Relaxed surfaces of HfTiInC (P-3m1)

Miller indices refer to the conventional cell with roughly a = 3.2 Å, c = 14.5 Å. A slab's termination, or an adsorbate's site, needn't be the most stable one. Unless it was free, the lattice is the bulk crystal's, which may come from another functional.

A (0001) slab (2 C, 2 Hf, 2 In and 2 Ti atoms), relaxed in RPBE with the first 3 atoms held:
8
Lattice="3.2674 0 0 -1.6337 2.8297 0 0 0 27.1037" pbc="T T F"
C 0 0 11.018
Ti 1.634 0.943 12.103
In 0 1.886 14.535
In 1.634 0.943 7.458
Ti 0 1.886 9.916
Hf 1.634 0.943 17.111
C 0 0 18.358
Hf 0 1.886 19.639

A (0001) slab with CO added as an adsorbate (7 C, 6 Hf, 6 In, 1 O and 6 Ti atoms), relaxed in RPBE with the first 15 atoms held:
26
Lattice="0 5.6593 0 -4.9011 2.8297 0 0 0 27.1037" pbc="T T F"
In -1.634 0.943 6.208
In -3.267 3.773 6.208
In 0 3.773 6.208
Ti -3.267 1.886 8.666
Ti 0 1.886 8.666
Ti -1.634 4.716 8.666
C 0 0 9.768
C -1.634 2.83 9.768
C -3.267 5.659 9.768
Ti -1.634 0.943 10.853
Ti -3.267 3.773 10.853
Ti 0 3.773 10.853
In -3.267 1.886 13.285
In 0 1.886 13.285
In -1.634 4.716 13.285
Hf -1.634 0.943 15.812
Hf -3.281 3.767 15.881
Hf -0.012 3.764 15.881
C -1.645 2.805 17.077
C -3.24 5.675 17.076
C -0.027 5.662 17.077
Hf -1.639 4.748 18.424
Hf -3.243 7.525 18.424
Hf -0.075 1.843 18.465
C -1.557 0.988 19.713
O -2.691 5.992 20.049

A (0001) slab with CO added as an adsorbate (7 C, 6 Hf, 6 In, 1 O and 6 Ti atoms), relaxed in RPBE with the first 15 atoms held:
26
Lattice="0 5.6593 0 -4.9011 2.8297 0 0 0 27.1037" pbc="T T F"
In -1.634 0.943 6.208
In -3.267 3.773 6.208
In 0 3.773 6.208
Ti -3.267 1.886 8.666
Ti 0 1.886 8.666
Ti -1.634 4.716 8.666
C 0 0 9.768
C -1.634 2.83 9.768
C -3.267 5.659 9.768
Ti -1.634 0.943 10.853
Ti -3.267 3.773 10.853
Ti 0 3.773 10.853
In -3.267 1.886 13.285
In 0 1.886 13.285
In -1.634 4.716 13.285
Hf -1.654 0.955 15.881
Hf -3.25 3.77 15.865
Hf -4.89 6.589 15.865
C -0.016 0.009 17.032
C -1.628 2.826 17.135
C -3.262 5.656 17.135
Hf -4.894 4.692 18.399
Hf -1.609 4.722 18.399
Hf -3.331 1.923 18.464
C -4.797 2.77 19.764
O -1.059 0.612 19.978
